Relaxed structures from a DFT study of the reaction Al(CH3)3(g) → Al(CH3)2* + CH3* (dissociative adsorption) at the two atoms of one dimer (bare Si and bare Si) on otherwise H-covered Si(001)-2×1

They can include metastable forms, forms that only their symmetry keeps from distorting, and reference structures, such as a clean host or a free molecule. Many lattices were held, and may come from another functional. Learned potentials proposed many of the starting structures, and made any amorphous part.

A slab (1 Al, 3 C, 55 H and 112 Si atoms), relaxed in r2SCAN+rVV10 with the first 64 atoms held:
171
Lattice="15.3748 0 0 0 15.3748 0 0 0 27.5" pbc="T T F"
H 1.922 0.789 6
H 5.766 0.789 6
H 9.609 0.789 6
H 13.453 0.789 6
H 1.922 3.055 6
H 5.766 3.055 6
H 9.609 3.055 6
H 13.453 3.055 6
H 1.922 4.633 6
H 5.766 4.633 6
H 9.609 4.633 6
H 13.453 4.633 6
H 1.922 6.899 6
H 5.766 6.899 6
H 9.609 6.899 6
H 13.453 6.899 6
H 1.922 8.476 6
H 5.766 8.476 6
H 9.609 8.476 6
H 13.453 8.476 6
H 1.922 10.742 6
H 5.766 10.742 6
H 9.609 10.742 6
H 13.453 10.742 6
H 1.922 12.32 6
H 5.766 12.32 6
H 9.609 12.32 6
H 13.453 12.32 6
H 1.922 14.586 6
H 5.766 14.586 6
H 9.609 14.586 6
H 13.453 14.586 6
Si 1.922 1.922 6.968
Si 5.766 1.922 6.968
Si 9.609 1.922 6.968
Si 13.453 1.922 6.968
Si 1.922 5.766 6.968
Si 5.766 5.766 6.968
Si 9.609 5.766 6.968
Si 13.453 5.766 6.968
Si 1.922 9.609 6.968
Si 5.766 9.609 6.968
Si 9.609 9.609 6.968
Si 13.453 9.609 6.968
Si 1.922 13.453 6.968
Si 5.766 13.453 6.968
Si 9.609 13.453 6.968
Si 13.453 13.453 6.968
Si 0 1.922 8.327
Si 3.844 1.922 8.327
Si 7.687 1.922 8.327
Si 11.531 1.922 8.327
Si 0 5.766 8.327
Si 3.844 5.766 8.327
Si 7.687 5.766 8.327
Si 11.531 5.766 8.327
Si 0 9.609 8.327
Si 3.844 9.609 8.327
Si 7.687 9.609 8.327
Si 11.531 9.609 8.327
Si 0 13.453 8.327
Si 3.844 13.453 8.327
Si 7.687 13.453 8.327
Si 11.531 13.453 8.327
Si 3.876 0 9.682
Si 7.654 0 9.683
Si 11.562 0 9.683
Si 15.341 0 9.683
Si 3.878 3.844 9.683
Si 7.656 3.844 9.683
Si 11.565 3.843 9.68
Si 15.342 3.844 9.684
Si 3.877 7.687 9.683
Si 7.654 7.687 9.682
Si 11.563 7.688 9.682
Si 15.341 7.687 9.683
Si 3.877 11.531 9.683
Si 7.655 11.531 9.682
Si 11.564 11.532 9.681
Si 15.341 11.531 9.683
Si 1.921 0 10.955
Si 9.609 0 10.956
Si 1.923 3.845 10.956
Si 9.612 3.844 10.952
Si 1.922 7.687 10.955
Si 9.609 7.687 10.954
Si 1.921 11.532 10.954
Si 9.61 11.53 10.953
Si 5.764 0 11.123
Si 13.451 0 11.123
Si 5.766 3.845 11.123
Si 13.452 3.845 11.123
Si 5.765 7.687 11.123
Si 13.451 7.687 11.123
Si 5.766 11.529 11.124
Si 13.451 11.531 11.123
Si 1.921 1.922 12.269
Si 9.609 1.923 12.268
Si 1.924 5.766 12.272
Si 9.61 5.764 12.265
Si 1.919 9.61 12.267
Si 9.609 9.609 12.266
Si 1.92 13.453 12.269
Si 9.608 13.452 12.267
Si 5.765 1.922 12.523
Si 13.45 1.923 12.523
Si 5.771 5.766 12.525
Si 13.445 5.767 12.526
Si 5.771 9.607 12.526
Si 13.444 9.609 12.524
Si 5.763 13.453 12.522
Si 13.449 13.452 12.524
Si 0.107 1.923 13.761
Si 3.733 1.922 13.762
Si 7.796 1.924 13.761
Si 11.419 1.924 13.763
Si 0.106 5.765 13.76
Si 3.738 5.766 13.766
Si 7.804 5.783 13.754
Si 11.411 5.782 13.767
Si 0.104 9.611 13.758
Si 3.734 9.612 13.757
Si 7.805 9.59 13.762
Si 11.411 9.599 13.765
Si 0.107 13.453 13.761
Si 3.732 13.454 13.762
Si 7.795 13.451 13.758
Si 11.418 13.452 13.764
Si 0.715 0.001 14.979
Si 3.122 0.001 14.979
Si 8.401 -0.001 14.977
Si 10.808 0.001 14.979
Si 0.717 3.844 14.979
Si 3.124 3.844 14.982
Si 8.399 3.853 14.968
Si 10.808 3.85 14.974
Si 0.715 7.689 14.974
Si 3.122 7.692 14.976
Si 8.387 7.678 15.029
Si 10.808 7.693 15.02
Si 0.715 11.531 14.978
Si 3.122 11.531 14.977
Si 8.397 11.525 14.972
Si 10.805 11.527 14.977
H 0.181 0 16.373
H 3.655 0 16.374
H 11.34 0.001 16.374
H 0.183 3.844 16.373
H 3.656 3.842 16.377
H 11.333 3.844 16.373
H 7.872 3.854 16.367
H 0.186 7.689 16.372
H 3.649 7.705 16.373
H 0.182 11.529 16.374
H 3.657 11.527 16.372
H 7.86 11.535 16.366
H 11.333 11.53 16.375
H 7.866 15.373 16.371
H 12.621 7.73 16.728
H 5.635 5.844 16.846
C 11.528 7.702 16.766
H 11.231 6.803 17.314
Al 7.387 7.701 17.267
H 11.183 8.578 17.322
C 6.098 6.309 17.723
H 8.729 9.706 18.223
H 6.61 5.504 18.268
H 5.299 6.675 18.375
C 7.904 9.071 18.556
H 7.053 9.731 18.766
H 8.187 8.622 19.516

A slab (1 Al, 3 C, 55 H and 112 Si atoms), relaxed in r2SCAN+rVV10 with the first 64 atoms held:
171
Lattice="15.3748 0 0 0 15.3748 0 0 0 27.5" pbc="T T F"
H 1.922 0.789 6
H 5.766 0.789 6
H 9.609 0.789 6
H 13.453 0.789 6
H 1.922 3.055 6
H 5.766 3.055 6
H 9.609 3.055 6
H 13.453 3.055 6
H 1.922 4.633 6
H 5.766 4.633 6
H 9.609 4.633 6
H 13.453 4.633 6
H 1.922 6.899 6
H 5.766 6.899 6
H 9.609 6.899 6
H 13.453 6.899 6
H 1.922 8.476 6
H 5.766 8.476 6
H 9.609 8.476 6
H 13.453 8.476 6
H 1.922 10.742 6
H 5.766 10.742 6
H 9.609 10.742 6
H 13.453 10.742 6
H 1.922 12.32 6
H 5.766 12.32 6
H 9.609 12.32 6
H 13.453 12.32 6
H 1.922 14.586 6
H 5.766 14.586 6
H 9.609 14.586 6
H 13.453 14.586 6
Si 1.922 1.922 6.968
Si 5.766 1.922 6.968
Si 9.609 1.922 6.968
Si 13.453 1.922 6.968
Si 1.922 5.766 6.968
Si 5.766 5.766 6.968
Si 9.609 5.766 6.968
Si 13.453 5.766 6.968
Si 1.922 9.609 6.968
Si 5.766 9.609 6.968
Si 9.609 9.609 6.968
Si 13.453 9.609 6.968
Si 1.922 13.453 6.968
Si 5.766 13.453 6.968
Si 9.609 13.453 6.968
Si 13.453 13.453 6.968
Si 0 1.922 8.327
Si 3.844 1.922 8.327
Si 7.687 1.922 8.327
Si 11.531 1.922 8.327
Si 0 5.766 8.327
Si 3.844 5.766 8.327
Si 7.687 5.766 8.327
Si 11.531 5.766 8.327
Si 0 9.609 8.327
Si 3.844 9.609 8.327
Si 7.687 9.609 8.327
Si 11.531 9.609 8.327
Si 0 13.453 8.327
Si 3.844 13.453 8.327
Si 7.687 13.453 8.327
Si 11.531 13.453 8.327
Si 3.877 0 9.685
Si 7.655 0 9.683
Si 11.567 0 9.683
Si 15.345 0 9.681
Si 3.87 3.844 9.682
Si 7.646 3.842 9.677
Si 11.565 3.845 9.684
Si 15.339 3.844 9.684
Si 3.874 7.687 9.683
Si 7.661 7.688 9.686
Si 11.573 7.687 9.684
Si 15.343 7.687 9.684
Si 3.872 11.532 9.681
Si 7.649 11.532 9.678
Si 11.565 11.529 9.684
Si 15.34 11.531 9.682
Si 9.599 3.833 10.942
Si 9.601 11.537 10.947
Si 1.923 0.001 10.956
Si 1.918 3.846 10.959
Si 1.922 7.686 10.959
Si 9.619 7.685 10.959
Si 1.92 11.533 10.955
Si 9.61 15.373 10.952
Si 5.768 0 11.125
Si 13.457 0.001 11.121
Si 5.761 3.838 11.118
Si 13.454 3.847 11.13
Si 5.769 7.687 11.119
Si 13.46 7.685 11.131
Si 5.762 11.538 11.117
Si 13.454 11.529 11.126
Si 1.922 1.923 12.27
Si 9.612 1.919 12.264
Si 1.916 5.766 12.278
Si 9.643 5.755 12.265
Si 1.925 9.611 12.267
Si 9.65 9.612 12.271
Si 1.923 13.454 12.27
Si 9.614 13.453 12.268
Si 5.765 1.922 12.527
Si 13.458 1.921 12.522
Si 5.75 5.764 12.514
Si 13.456 5.766 12.538
Si 5.752 9.613 12.512
Si 13.46 9.609 12.53
Si 5.767 13.452 12.529
Si 13.458 13.455 12.52
Si 0.112 1.926 13.765
Si 3.734 1.924 13.764
Si 7.802 1.921 13.759
Si 11.426 1.926 13.753
Si 7.778 5.709 13.752
Si 0.11 5.768 13.783
Si 3.73 5.764 13.768
Si 11.427 5.792 13.783
Si 0.118 9.609 13.763
Si 3.733 9.613 13.765
Si 11.441 9.584 13.787
Si 7.78 9.663 13.752
Si 0.112 13.453 13.763
Si 3.734 13.454 13.764
Si 7.805 13.452 13.764
Si 11.429 13.455 13.757
Si 8.708 7.687 14.534
Si 0.717 0.002 14.981
Si 3.125 0.002 14.981
Si 8.414 0.001 14.98
Si 10.821 0.004 14.974
Si 0.716 3.843 14.996
Si 3.124 3.842 14.986
Si 8.444 3.823 14.995
Si 10.847 3.846 14.985
Si 0.725 7.695 14.991
Si 3.131 7.69 14.982
Si 0.717 11.532 14.983
Si 3.124 11.535 14.984
Si 8.455 11.547 14.995
Si 10.86 11.529 14.985
Si 10.963 7.69 15.129
H 13.436 5.773 16.326
H 0.184 -0.001 16.374
H 3.661 0.001 16.374
H 7.879 0.002 16.373
H 11.356 0.004 16.366
H 0.189 3.831 16.39
H 3.669 3.842 16.376
H 7.879 3.847 16.374
H 11.36 3.801 16.38
H 0.21 7.722 16.387
H 3.675 7.693 16.372
H 0.182 11.53 16.376
H 3.663 11.532 16.375
H 7.899 11.514 16.378
H 11.379 11.551 16.382
C 13.199 5.986 17.378
H 9.657 5.51 17.592
Al 11.646 7.209 17.64
H 14.111 6.404 17.821
H 12.865 9.505 17.773
H 13.022 5.014 17.854
C 9.945 6.366 18.215
H 9.11 7.078 18.196
C 12.073 9.006 18.344
H 11.212 9.683 18.369
H 10.018 5.989 19.243
H 12.44 8.921 19.376

A slab (1 Al, 3 C, 55 H and 112 Si atoms), relaxed in r2SCAN+rVV10 with the first 64 atoms held:
171
Lattice="15.3748 0 0 0 15.3748 0 0 0 27.5" pbc="T T F"
H 1.922 0.789 6
H 5.766 0.789 6
H 9.609 0.789 6
H 13.453 0.789 6
H 1.922 3.055 6
H 5.766 3.055 6
H 9.609 3.055 6
H 13.453 3.055 6
H 1.922 4.633 6
H 5.766 4.633 6
H 9.609 4.633 6
H 13.453 4.633 6
H 1.922 6.899 6
H 5.766 6.899 6
H 9.609 6.899 6
H 13.453 6.899 6
H 1.922 8.476 6
H 5.766 8.476 6
H 9.609 8.476 6
H 13.453 8.476 6
H 1.922 10.742 6
H 5.766 10.742 6
H 9.609 10.742 6
H 13.453 10.742 6
H 1.922 12.32 6
H 5.766 12.32 6
H 9.609 12.32 6
H 13.453 12.32 6
H 1.922 14.586 6
H 5.766 14.586 6
H 9.609 14.586 6
H 13.453 14.586 6
Si 1.922 1.922 6.968
Si 5.766 1.922 6.968
Si 9.609 1.922 6.968
Si 13.453 1.922 6.968
Si 1.922 5.766 6.968
Si 5.766 5.766 6.968
Si 9.609 5.766 6.968
Si 13.453 5.766 6.968
Si 1.922 9.609 6.968
Si 5.766 9.609 6.968
Si 9.609 9.609 6.968
Si 13.453 9.609 6.968
Si 1.922 13.453 6.968
Si 5.766 13.453 6.968
Si 9.609 13.453 6.968
Si 13.453 13.453 6.968
Si 0 1.922 8.327
Si 3.844 1.922 8.327
Si 7.687 1.922 8.327
Si 11.531 1.922 8.327
Si 0 5.766 8.327
Si 3.844 5.766 8.327
Si 7.687 5.766 8.327
Si 11.531 5.766 8.327
Si 0 9.609 8.327
Si 3.844 9.609 8.327
Si 7.687 9.609 8.327
Si 11.531 9.609 8.327
Si 0 13.453 8.327
Si 3.844 13.453 8.327
Si 7.687 13.453 8.327
Si 11.531 13.453 8.327
Si 3.876 0 9.685
Si 7.654 0 9.683
Si 11.566 0 9.683
Si 15.343 0 9.682
Si 3.871 3.842 9.681
Si 7.648 3.843 9.677
Si 11.564 3.845 9.684
Si 15.34 3.844 9.683
Si 3.875 7.688 9.683
Si 7.661 7.687 9.686
Si 11.573 7.687 9.683
Si 15.344 7.687 9.684
Si 3.869 11.531 9.683
Si 7.646 11.533 9.676
Si 11.565 11.529 9.684
Si 15.34 11.531 9.683
Si 9.6 3.836 10.946
Si 9.598 11.542 10.942
Si 1.921 -0.001 10.956
Si 9.609 0.001 10.952
Si 1.92 3.842 10.955
Si 1.923 7.688 10.96
Si 9.619 7.688 10.958
Si 1.918 11.529 10.959
Si 5.767 0 11.126
Si 13.456 -0.001 11.121
Si 5.761 3.836 11.117
Si 13.453 3.845 11.126
Si 5.769 7.687 11.12
Si 13.459 7.688 11.13
Si 5.76 11.537 11.118
Si 13.454 11.528 11.129
Si 1.92 1.921 12.27
Si 9.611 1.92 12.266
Si 1.924 5.763 12.268
Si 9.649 5.76 12.269
Si 1.916 9.609 12.277
Si 9.642 9.619 12.263
Si 1.92 13.452 12.271
Si 9.61 13.455 12.265
Si 5.764 1.923 12.529
Si 13.456 1.919 12.52
Si 5.751 5.761 12.512
Si 13.459 5.765 12.529
Si 5.749 9.612 12.514
Si 13.457 9.609 12.535
Si 5.764 13.453 12.528
Si 13.456 13.454 12.523
Si 0.109 1.921 13.764
Si 3.73 1.921 13.764
Si 7.802 1.922 13.763
Si 11.426 1.918 13.754
Si 7.78 5.71 13.751
Si 0.116 5.765 13.764
Si 3.731 5.76 13.767
Si 11.44 5.788 13.784
Si 0.11 9.605 13.781
Si 3.729 9.612 13.768
Si 11.429 9.585 13.778
Si 7.777 9.666 13.751
Si 0.11 13.449 13.766
Si 11.424 13.449 13.755
Si 3.731 13.452 13.765
Si 7.8 13.453 13.76
Si 8.709 7.688 14.528
Si 3.122 -0.001 14.982
Si 8.411 -0.001 14.981
Si 0.713 3.843 14.985
Si 3.121 3.839 14.985
Si 8.454 3.826 14.993
Si 10.858 3.843 14.983
Si 0.724 7.68 14.991
Si 3.131 7.685 14.982
Si 0.714 11.531 14.995
Si 3.122 11.533 14.987
Si 8.444 11.55 14.996
Si 10.847 11.527 14.984
Si 0.714 15.373 14.981
Si 10.818 15.372 14.974
Si 10.962 7.687 15.117
H 13.518 9.511 16.321
H 0.182 0 16.375
H 3.658 0.001 16.375
H 11.354 -0.001 16.367
H 0.177 3.844 16.378
H 3.66 3.841 16.377
H 11.381 3.813 16.377
H 7.891 3.857 16.374
H 0.211 7.654 16.388
H 3.674 7.683 16.371
H 0.186 11.539 16.389
H 3.666 11.533 16.376
H 7.882 11.521 16.375
H 11.361 11.567 16.38
H 7.876 15.373 16.374
C 13.219 9.352 17.366
H 12.925 5.799 17.637
Al 11.687 8.104 17.62
H 9.695 9.782 17.702
H 12.999 10.343 17.779
H 14.109 8.976 17.886
H 11.265 5.603 18.209
C 12.131 6.275 18.225
H 9.166 8.191 18.259
C 9.999 8.904 18.286
H 12.487 6.308 19.263
H 10.093 9.244 19.326
